Relaxed structures from a DFT study of interstitial H near the interface of Si3N4 on Si(001)

They can include metastable forms and reference structures, such as a clean host or a free molecule. Learned potentials proposed many of the starting structures, and made any amorphous part.

A periodic cell (H19N72Si163, charge +1), relaxed in r2SCAN:
254
Lattice="11.5491 0 0 0 11.5491 0 0.5542 0.4135 28.1478" pbc="T T T"
N 6.86 3.521 0.031
N 11.401 5.02 0.097
Si 6.561 8.943 0.051
N 6.556 10.631 0.125
H 0.106 5.985 0.272
N 4.038 3.923 0.47
N 4.158 0.214 0.578
Si 9.715 0.45 0.798
Si 9.923 4.553 0.986
Si 9.717 8.458 0.979
Si 2.481 3.449 1.151
Si 5.641 3.789 1.217
Si 2.552 11.508 1.244
Si 2.816 7.716 1.326
Si 5.648 11.408 1.416
Si 5.21 7.825 1.549
Si 9.971 2.362 2.217
Si 2.128 5.655 2.342
Si 9.772 6.385 2.381
Si 5.888 5.8 2.508
Si 9.633 10.2 2.485
Si 5.997 1.91 2.579
Si 2.168 9.626 2.578
Si 2.272 1.795 2.709
Si 5.721 9.671 2.931
Si 8.042 2.157 3.723
Si 0.19 6.051 3.698
Si 0.205 2.144 3.786
Si 7.875 6.045 3.771
Si 0.104 9.879 3.764
Si 3.969 5.765 3.885
Si 7.829 9.843 3.953
Si 4.152 1.924 4.056
Si 3.844 9.727 4.221
Si 0.19 4.105 5.105
Si 7.936 4.074 5.113
Si 0.176 7.921 5.135
Si 0.173 0.22 5.187
Si 7.901 0.266 5.222
Si 7.86 7.881 5.238
Si 4.054 3.922 5.298
Si 3.957 7.692 5.315
Si 4.013 0.116 5.492
Si 9.837 4.057 6.51
Si 9.82 7.854 6.543
Si 9.82 0.177 6.591
Si 2.07 4.028 6.557
Si 6.028 4.028 6.554
Si 2.029 7.843 6.607
Si 5.938 7.834 6.594
Si 2.02 0.2 6.682
Si 6.022 0.183 6.679
Si 9.825 2.148 7.905
Si 9.825 5.947 7.928
Si 9.824 9.765 7.935
Si 5.988 2.144 7.972
Si 2.048 2.151 7.978
Si 2.064 5.929 7.952
Si 5.979 5.928 7.951
Si 2.079 9.765 7.964
Si 5.984 9.752 7.965
Si 7.924 2.147 9.302
Si 11.697 2.15 9.34
Si 4.019 2.152 9.283
Si 7.9 5.948 9.3
Si 11.723 5.933 9.329
Si 4.02 5.957 9.275
Si 7.906 9.736 9.317
Si 11.731 9.745 9.34
Si 4.03 9.775 9.293
Si 4.03 0.184 10.583
Si 7.915 0.176 10.578
Si 11.73 0.174 10.614
Si 4.013 4.069 10.665
Si 7.903 4.063 10.697
Si 11.727 4.061 10.731
Si 4.029 7.849 10.684
Si 7.898 7.824 10.719
Si 11.742 7.82 10.734
Si 2.117 0.205 11.947
Si 5.976 0.207 11.89
Si 5.935 4.083 12.016
Si 9.814 11.662 11.951
Si 2.127 4.084 12.079
Si 9.813 4.068 12.083
Si 2.135 7.844 12.108
Si 9.815 7.784 12.095
Si 5.943 7.854 12.069
Si 9.827 2.05 13.248
Si 2.158 2.111 13.336
Si 5.937 2.111 13.266
Si 9.801 9.754 13.344
Si 2.082 9.863 13.328
Si 5.987 9.88 13.276
Si 5.948 5.932 13.5
Si 2.158 5.937 13.577
Si 9.831 5.917 13.581
Si 7.883 2.008 14.52
Si 11.741 1.998 14.584
Si 4.051 10.053 14.571
Si 4.077 2.152 14.727
Si 7.873 9.736 14.675
Si 11.71 9.769 14.702
Si 7.843 5.864 14.908
Si 11.791 5.942 14.984
Si 4.092 6.027 15.021
Si 7.86 11.715 15.923
Si 7.935 3.749 16.044
Si 4.135 8.265 15.985
Si 11.627 11.706 16.016
Si 11.695 3.787 16.059
Si 4.011 0.299 16.156
Si 7.776 7.871 16.153
Si 11.839 7.983 16.25
Si 4.373 3.905 16.299
H 9.615 9.786 17.145
Si 9.684 0.662 17.306
Si 9.81 3.135 17.314
H 3.082 3.506 17.296
Si 9.742 8.296 17.318
Si 2.351 8.665 17.402
Si 6.042 11.697 17.39
Si 1.957 11.759 17.407
Si 5.916 8.53 17.482
Si 6.292 3.204 17.648
Si 1.545 3.215 17.827
N 6.09 10.135 18.191
N 2.096 10.232 18.27
N 6.315 1.554 18.45
N 1.521 1.59 18.52
N 2.757 7.407 18.539
N 5.638 7.362 18.737
N 9.792 3.995 18.891
N 6.661 4.329 18.95
H 6.395 6.695 18.86
H 11.576 7.168 18.899
H 6.821 10.101 18.915
N 1.281 4.496 18.967
N 3.999 5.065 19.414
Si 4.165 6.805 19.403
Si 9.904 11.135 19.435
Si 1.345 7.317 19.542
N 11.117 9.879 19.459
Si 9.809 8.694 19.628
Si 8.222 4.064 19.704
Si 11.29 4.239 19.815
Si 1.231 10.13 19.81
Si 0.72 1.326 20.13
N 8.723 10.05 20.123
Si 6.42 1.672 20.229
Si 5.353 4.274 20.177
N 10.616 0.831 20.31
Si 2.462 4.868 20.271
H 9.995 1.6 20.542
N 1.633 8.71 20.55
N 7.817 2.616 20.636
N 5.091 2.675 20.684
N 0.467 2.902 20.689
N 1.735 6.308 20.812
N 1.571 11.508 20.837
H 4.003 10.251 20.873
N 9.287 7.743 20.996
N 8.388 5.041 21.113
H 6.118 8.643 21.05
N 4.147 7.14 21.178
N 10.942 5.059 21.311
N 5.991 0.541 21.502
Si 2.574 7.701 21.537
H 6.512 5.76 21.594
Si 8.339 9.196 21.616
N 5.771 5.072 21.651
Si 9.588 6.146 21.714
N 6.614 9.196 21.748
N 3.083 4.347 21.812
N 3.986 10.379 21.886
Si 8.286 3.581 22.024
Si 11.236 3.476 22.087
Si 4.879 1.775 22.156
Si 4.282 5.678 22.217
Si 5.698 10.553 22.302
Si 2.653 11.449 22.253
N 3.164 1.555 22.365
N 9.77 2.766 22.404
H 11.593 8.764 22.518
Si 2.501 3.084 22.849
H 11.027 11.547 22.811
N 11.303 7.953 23.054
N 2.409 8.058 23.12
N 0.818 3.017 23.237
N 8.966 9.525 23.237
N 9.286 6.407 23.439
N 7.981 3.797 23.732
N 5.439 2.016 23.811
Si 9.819 8.073 23.848
N 2.101 10.816 23.821
N 10.894 11.507 23.821
N 8.219 0.927 23.861
Si 9.094 2.399 23.929
N 4.22 5.926 23.916
Si 1.101 7.408 23.942
N 6.05 10.806 24.006
N 1.355 5.764 24.091
H 4.444 7.905 24.241
Si 9.23 11.067 24.187
Si 2.67 9.223 24.331
Si 6.585 0.864 24.448
N 3.085 3.512 24.378
H 0.598 5.254 24.54
Si 8.386 5.317 24.501
N 4.306 8.804 24.694
Si 2.825 5.185 24.752
Si 0.801 11.521 24.787
Si 11.978 2.722 24.861
N 7.039 6.293 24.894
Si 5.494 5.627 25.026
N 10.271 2.495 25.091
Si 4.47 2.78 25.074
N 1.405 8.41 25.334
Si 5.559 9.752 25.296
N 1.296 1.467 25.544
N 10.099 8.384 25.566
N 5.239 4.124 25.795
N 11.945 4.069 25.912
N 8.811 10.824 25.861
N 9.116 4.878 26.024
N 6.576 0.996 26.189
N 11.894 10.694 26.157
N 3.927 1.716 26.317
Si 10.304 3.713 26.266
N 6.983 8.829 26.288
Si 11.667 9.017 26.276
Si 8.82 9.213 26.365
N 2.812 5.322 26.489
Si 6.764 7.066 26.454
N 4.746 10.565 26.525
N 5.188 6.506 26.574
Si 2.31 1.702 26.949
Si 5.038 0.619 27.005
H 4.039 10.022 27.005
Si 8.003 11.929 27.035
Si 4.44 5.048 27.076
Si 1.416 4.562 27.168
H 10.259 3.25 27.65
Si 8.583 5.077 27.694
N 7.787 6.575 27.699
Si 12.002 11.062 27.835
N 9.038 1.321 27.9
N 2.058 3.168 27.945
H 2.989 8.317 28.044
N 11.607 9.231 28.04
N 2.041 11.869 28.003
H 7.755 2.967 28.123
H 8.377 7.305 28.086
N 8.842 8.992 28.073

A periodic cell (H19N72Si163, charge +1), relaxed in r2SCAN:
254
Lattice="11.5491 0 0 0 11.5491 0 0.5542 0.4135 28.1478" pbc="T T T"
N 6.868 3.532 0.026
N 11.406 5.026 0.089
Si 6.573 8.953 0.055
N 6.564 10.642 0.125
H 0.117 5.987 0.278
N 4.046 3.937 0.474
N 4.165 0.221 0.578
Si 9.723 0.457 0.808
Si 9.93 4.553 0.979
Si 9.725 8.469 0.98
Si 2.486 3.46 1.151
Si 5.652 3.798 1.219
Si 2.555 11.518 1.241
Si 2.817 7.724 1.326
Si 5.653 11.415 1.42
Si 5.214 7.83 1.546
Si 9.973 2.368 2.223
Si 2.127 5.662 2.344
Si 9.771 6.385 2.375
Si 5.89 5.806 2.511
Si 9.634 10.204 2.491
Si 5.998 1.916 2.582
Si 2.166 9.635 2.576
Si 2.27 1.802 2.708
Si 5.72 9.674 2.932
Si 8.04 2.158 3.729
Si 0.185 6.05 3.701
Si 0.204 2.143 3.793
Si 7.876 6.046 3.773
Si 0.102 9.879 3.77
Si 3.968 5.766 3.887
Si 7.826 9.844 3.957
Si 4.149 1.926 4.057
Si 3.841 9.729 4.221
Si 0.182 4.104 5.112
Si 7.928 4.075 5.118
Si 0.166 7.919 5.141
Si 0.165 0.218 5.197
Si 7.893 0.265 5.228
Si 7.852 7.88 5.243
Si 4.045 3.922 5.302
Si 3.947 7.693 5.317
Si 4.004 0.116 5.494
Si 9.826 4.052 6.517
Si 9.807 0.172 6.601
Si 2.061 4.024 6.564
Si 6.018 4.024 6.56
Si 2.018 7.837 6.612
Si 5.928 7.829 6.598
Si 9.808 7.851 6.552
Si 2.011 0.195 6.689
Si 6.011 0.178 6.685
Si 9.806 2.143 7.915
Si 9.808 5.941 7.935
Si 9.801 9.759 7.948
Si 2.034 2.146 7.986
Si 5.972 2.14 7.979
Si 2.05 5.924 7.959
Si 5.963 5.923 7.959
Si 5.967 9.745 7.971
Si 2.062 9.758 7.972
Si 4.003 2.145 9.294
Si 7.903 2.139 9.315
Si 11.679 2.141 9.347
Si 4.003 5.947 9.284
Si 7.883 5.938 9.31
Si 11.705 5.922 9.336
Si 7.879 9.726 9.335
Si 11.71 9.734 9.348
Si 4.014 9.763 9.3
Si 4.01 0.172 10.589
Si 7.881 0.168 10.595
Si 11.705 0.163 10.62
Si 3.993 4.061 10.679
Si 7.874 4.056 10.712
Si 11.706 4.05 10.74
Si 4.008 7.837 10.695
Si 7.866 7.807 10.737
Si 11.718 7.807 10.743
Si 2.094 0.188 11.946
Si 5.941 0.203 11.915
Si 5.909 4.074 12.04
Si 9.786 11.653 11.959
Si 2.102 4.068 12.09
Si 9.788 4.057 12.091
Si 2.11 7.822 12.114
Si 5.911 7.819 12.095
Si 9.789 7.772 12.106
Si 9.787 2.038 13.257
Si 2.137 2.086 13.337
Si 5.88 2.108 13.299
Si 2.062 9.844 13.325
Si 5.968 9.855 13.279
Si 9.78 9.745 13.354
Si 2.131 5.921 13.591
Si 5.879 5.904 13.554
Si 9.787 5.905 13.592
Si 7.841 1.998 14.528
Si 11.716 1.986 14.57
Si 4.033 10.001 14.566
Si 7.851 9.725 14.684
Si 11.695 9.768 14.708
Si 4.02 2.161 14.767
Si 7.801 5.843 14.926
Si 11.754 5.918 14.977
Si 4.016 5.922 15.098
Si 7.843 11.703 15.934
Si 4.101 8.207 15.979
Si 11.632 11.707 16.026
Si 4.018 0.258 16.118
Si 7.849 3.731 16.063
Si 11.69 3.762 16.059
Si 7.755 7.859 16.164
Si 11.812 7.972 16.247
Si 4.013 3.785 16.527
H 9.614 9.803 17.136
Si 9.677 0.669 17.296
Si 9.775 3.135 17.261
Si 9.723 8.315 17.325
Si 2.327 8.657 17.395
Si 2 11.75 17.383
Si 6.023 11.684 17.398
Si 5.882 8.517 17.473
Si 1.833 3.2 17.619
Si 6.164 3.199 17.639
H 1.423 5.375 18.233
N 6.054 10.117 18.199
N 2.116 10.228 18.272
N 6.273 1.542 18.46
N 1.654 1.633 18.467
N 2.702 7.396 18.562
N 5.607 7.347 18.732
N 9.774 4.008 18.848
H 6.337 6.642 18.804
N 6.618 4.335 18.936
N 1.307 4.561 18.851
H 6.788 10.081 18.916
H 11.559 7.203 18.961
Si 4.141 6.812 19.416
Si 9.951 11.2 19.435
N 3.966 5.073 19.453
N 11.146 9.923 19.475
Si 1.325 7.397 19.611
Si 9.82 8.755 19.627
Si 8.193 4.081 19.66
Si 11.253 4.284 19.736
Si 1.261 10.176 19.812
Si 0.828 1.408 20.046
N 10.714 0.942 20.22
Si 6.42 1.683 20.22
Si 5.349 4.29 20.188
N 8.768 10.127 20.156
Si 2.458 4.879 20.347
H 10.079 1.714 20.399
N 7.829 2.631 20.604
N 0.604 3.032 20.595
N 1.65 8.766 20.6
N 5.104 2.697 20.705
N 1.726 6.335 20.836
N 1.622 11.572 20.808
H 4.032 10.29 20.867
N 9.294 7.787 20.985
H 6.151 8.678 21.032
N 8.39 5.066 21.067
N 10.941 5.098 21.24
N 4.151 7.162 21.188
N 6.011 0.564 21.512
N 5.784 5.105 21.649
H 6.53 5.785 21.575
Si 2.595 7.732 21.567
Si 8.362 9.24 21.62
Si 9.576 6.18 21.677
N 6.637 9.224 21.742
N 3.108 4.378 21.856
N 4.005 10.399 21.883
Si 11.29 3.526 22.027
Si 8.322 3.601 21.977
Si 4.91 1.795 22.173
Si 4.311 5.713 22.235
Si 2.676 11.476 22.249
N 9.825 2.802 22.343
Si 5.718 10.575 22.304
N 3.195 1.577 22.384
H 11.617 8.802 22.547
H 11.048 11.557 22.802
Si 2.536 3.098 22.873
N 11.325 7.978 23.061
N 2.432 8.07 23.147
N 0.844 3.038 23.196
N 8.983 9.546 23.242
N 9.297 6.425 23.411
N 8.024 3.81 23.684
N 8.247 0.95 23.843
N 5.465 2.044 23.823
Si 9.833 8.09 23.843
N 2.113 10.831 23.811
N 10.912 11.524 23.811
Si 9.138 2.415 23.875
N 4.239 5.946 23.931
Si 1.115 7.43 23.96
N 6.073 10.828 24.008
N 1.369 5.785 24.099
H 4.461 7.923 24.25
Si 9.248 11.086 24.186
Si 2.689 9.246 24.345
Si 6.614 0.888 24.449
N 3.097 3.53 24.404
Si 8.407 5.325 24.477
H 0.618 5.276 24.562
N 4.327 8.826 24.695
Si 12.006 2.745 24.832
Si 2.841 5.209 24.764
Si 0.815 11.538 24.782
N 7.059 6.298 24.887
N 10.301 2.517 25.047
Si 5.515 5.639 25.037
Si 4.489 2.796 25.089
N 1.421 8.434 25.348
Si 5.584 9.771 25.296
N 1.315 1.486 25.523
N 10.11 8.398 25.563
N 5.256 4.14 25.807
N 11.966 4.083 25.895
N 8.823 10.842 25.857
N 9.127 4.877 26.004
N 6.595 1.012 26.19
Si 10.322 3.718 26.242
N 11.898 10.717 26.154
N 3.943 1.725 26.319
N 7 8.842 26.28
Si 11.675 9.039 26.28
Si 6.789 7.079 26.449
Si 8.832 9.23 26.362
N 2.826 5.349 26.498
N 4.764 10.579 26.522
N 5.213 6.522 26.578
Si 2.322 1.715 26.942
Si 5.055 0.631 27.008
H 4.069 10.03 27.011
Si 8.017 11.942 27.039
Si 4.455 5.069 27.086
Si 1.428 4.574 27.164
H 10.279 3.239 27.62
Si 8.597 5.078 27.679
N 7.817 6.584 27.685
Si 12.008 11.08 27.835
N 9.052 1.331 27.902
N 2.071 3.18 27.935
H 2.992 8.323 28.042
N 11.614 9.251 28.04
N 2.049 11.883 27.993
H 7.762 2.977 28.123
H 8.406 7.311 28.08
N 8.854 9.007 28.07

A periodic cell (H19N72Si163, charge +1), relaxed in r2SCAN:
254
Lattice="11.5491 0 0 0 11.5491 0 0.5542 0.4135 28.1478" pbc="T T T"
N 6.859 3.535 0.024
N 11.397 5.033 0.091
Si 6.562 8.956 0.054
N 6.553 10.645 0.121
H 0.112 5.992 0.282
N 4.038 3.935 0.471
N 4.156 0.227 0.573
Si 9.713 0.463 0.803
Si 9.92 4.561 0.981
Si 9.716 8.473 0.978
Si 2.479 3.463 1.152
Si 5.644 3.801 1.218
Si 2.547 11.523 1.239
Si 2.811 7.728 1.324
Si 5.644 11.42 1.415
Si 5.206 7.835 1.546
Si 9.965 2.374 2.219
Si 2.123 5.667 2.343
Si 9.765 6.394 2.376
Si 5.884 5.811 2.509
Si 9.627 10.212 2.486
Si 5.992 1.921 2.579
Si 2.16 9.64 2.574
Si 2.264 1.807 2.708
Si 5.714 9.681 2.929
Si 8.035 2.166 3.725
Si 0.181 6.058 3.699
Si 0.198 2.151 3.789
Si 7.87 6.054 3.772
Si 0.097 9.888 3.766
Si 3.963 5.774 3.886
Si 7.821 9.853 3.953
Si 4.144 1.933 4.055
Si 3.836 9.737 4.218
Si 0.179 4.112 5.108
Si 7.926 4.083 5.115
Si 0.163 7.929 5.138
Si 0.161 0.227 5.192
Si 7.89 0.274 5.225
Si 7.849 7.89 5.239
Si 4.043 3.93 5.299
Si 3.946 7.702 5.315
Si 4.002 0.124 5.492
Si 9.824 4.062 6.514
Si 9.806 7.862 6.548
Si 9.806 0.182 6.597
Si 2.059 4.034 6.56
Si 6.016 4.035 6.557
Si 2.017 7.849 6.608
Si 5.926 7.841 6.595
Si 2.009 0.205 6.685
Si 6.009 0.189 6.682
Si 9.808 2.153 7.912
Si 9.809 5.952 7.93
Si 9.802 9.771 7.944
Si 2.034 2.156 7.981
Si 5.973 2.15 7.976
Si 2.049 5.935 7.953
Si 5.964 5.935 7.954
Si 2.062 9.77 7.969
Si 5.968 9.758 7.969
Si 4.003 2.157 9.288
Si 7.906 2.151 9.311
Si 11.681 2.152 9.344
Si 11.707 5.935 9.33
Si 4.004 5.96 9.278
Si 7.884 5.951 9.305
Si 7.882 9.741 9.331
Si 11.711 9.747 9.343
Si 4.015 9.777 9.297
Si 4.012 0.187 10.586
Si 7.89 0.183 10.594
Si 11.709 0.175 10.618
Si 3.994 4.074 10.67
Si 7.879 4.069 10.706
Si 11.709 4.064 10.733
Si 4.011 7.85 10.689
Si 7.871 7.822 10.73
Si 11.72 7.82 10.737
Si 2.098 0.199 11.945
Si 5.947 0.218 11.909
Si 5.911 4.089 12.028
Si 9.794 11.671 11.961
Si 2.106 4.083 12.084
Si 9.794 4.075 12.085
Si 2.113 7.836 12.107
Si 5.916 7.835 12.085
Si 9.793 7.788 12.101
Si 2.129 2.101 13.331
Si 5.891 2.126 13.29
Si 9.804 2.062 13.256
Si 2.07 9.854 13.325
Si 5.976 9.869 13.271
Si 9.793 9.759 13.351
Si 5.887 5.919 13.54
Si 2.129 5.936 13.583
Si 9.798 5.923 13.586
Si 7.854 2.021 14.518
Si 11.722 2.02 14.586
Si 4.045 10.01 14.565
Si 4.022 2.142 14.745
Si 7.859 9.739 14.673
Si 11.706 9.78 14.71
Si 7.807 5.853 14.913
Si 11.76 5.934 14.978
Si 4.025 5.934 15.075
Si 7.851 11.723 15.914
Si 4.118 8.213 15.977
Si 11.638 11.726 16.019
Si 4.012 0.265 16.122
Si 7.87 3.748 16.062
Si 11.705 3.798 16.078
Si 7.771 7.868 16.148
Si 11.835 7.981 16.245
Si 3.998 3.775 16.473
H 9.612 9.798 17.133
Si 9.679 0.678 17.282
Si 9.793 3.147 17.269
Si 9.739 8.31 17.31
Si 2.351 8.688 17.393
Si 6.032 11.706 17.375
Si 1.99 11.788 17.392
Si 5.912 8.545 17.458
Si 6.184 3.205 17.626
Si 1.785 3.299 17.71
N 6.084 10.145 18.174
N 2.115 10.251 18.262
N 1.632 1.648 18.477
N 6.279 1.553 18.452
H 3.924 4.834 18.454
N 2.777 7.443 18.565
N 5.651 7.427 18.777
N 9.806 3.997 18.861
N 6.643 4.338 18.937
N 1.345 4.541 18.927
H 11.585 7.186 18.89
H 6.832 10.112 18.88
H 6.438 6.828 19.001
N 4.012 5.13 19.436
N 11.133 9.905 19.443
Si 9.931 11.172 19.405
Si 4.179 6.943 19.458
Si 1.344 7.349 19.545
Si 9.82 8.729 19.615
Si 8.233 4.07 19.661
Si 11.32 4.253 19.746
Si 1.245 10.164 19.793
Si 0.797 1.379 20.051
N 8.752 10.094 20.129
N 10.683 0.893 20.219
Si 6.423 1.677 20.212
Si 5.434 4.282 20.221
Si 2.381 4.89 20.323
H 10.06 1.672 20.405
N 7.825 2.627 20.604
N 1.63 8.744 20.552
N 5.11 2.707 20.702
N 0.536 2.951 20.653
N 1.715 6.35 20.835
N 1.6 11.546 20.808
H 4.021 10.305 20.858
N 9.296 7.769 20.981
H 6.169 8.743 20.961
N 8.39 5.053 21.076
N 4.125 7.163 21.202
N 10.947 5.069 21.256
N 5.995 0.562 21.499
N 5.768 5.147 21.649
H 6.526 5.817 21.613
Si 2.548 7.743 21.555
Si 8.361 9.229 21.608
Si 9.593 6.161 21.68
N 6.632 9.224 21.73
N 3.105 4.386 21.809
N 3.995 10.399 21.876
Si 11.258 3.494 22.043
Si 8.318 3.588 21.986
Si 4.895 1.789 22.165
Si 4.277 5.716 22.243
Si 2.659 11.473 22.237
Si 5.708 10.571 22.298
N 3.179 1.58 22.358
N 9.797 2.771 22.366
H 11.599 8.796 22.538
Si 2.515 3.105 22.845
H 11.032 11.568 22.8
N 11.313 7.974 23.059
N 2.413 8.084 23.137
N 0.831 3.052 23.213
N 8.972 9.54 23.235
N 9.291 6.418 23.412
N 8.002 3.809 23.691
N 8.229 0.944 23.849
N 5.45 2.035 23.814
Si 9.821 8.085 23.841
N 2.105 10.84 23.81
N 10.899 11.524 23.81
Si 9.113 2.411 23.896
N 4.222 5.951 23.931
Si 1.104 7.434 23.957
N 6.061 10.822 24.002
N 1.364 5.79 24.093
H 4.443 7.924 24.247
Si 9.236 11.082 24.183
Si 2.675 9.253 24.341
Si 6.598 0.88 24.447
N 3.096 3.535 24.372
H 0.603 5.273 24.53
Si 8.394 5.326 24.478
N 4.311 8.826 24.693
Si 11.991 2.748 24.841
Si 2.826 5.204 24.763
Si 0.803 11.543 24.779
N 7.046 6.302 24.883
Si 5.503 5.641 25.034
N 10.285 2.517 25.061
Si 4.476 2.795 25.076
N 1.411 8.437 25.345
Si 5.569 9.769 25.294
N 1.303 1.49 25.527
N 10.099 8.399 25.561
N 5.243 4.139 25.796
N 11.952 4.088 25.901
N 8.812 10.84 25.855
N 9.114 4.882 26.006
N 6.581 1.012 26.186
Si 10.309 3.724 26.249
N 11.889 10.72 26.151
N 3.929 1.731 26.312
N 6.986 8.843 26.279
Si 11.664 9.042 26.277
Si 6.776 7.081 26.448
Si 8.82 9.229 26.361
N 2.817 5.34 26.495
N 4.749 10.583 26.517
N 5.199 6.519 26.575
Si 2.31 1.719 26.943
Si 5.041 0.635 27.004
H 4.053 10.035 27.007
Si 8.006 11.942 27.034
Si 4.446 5.063 27.082
Si 1.416 4.576 27.167
H 10.262 3.248 27.627
Si 8.586 5.083 27.681
N 7.802 6.587 27.685
Si 11.999 11.083 27.832
N 9.04 1.333 27.897
N 2.06 3.182 27.938
H 2.988 8.326 28.04
N 11.603 9.254 28.037
N 2.04 11.885 27.993
H 7.753 2.98 28.119
H 8.39 7.315 28.079
N 8.843 9.008 28.069
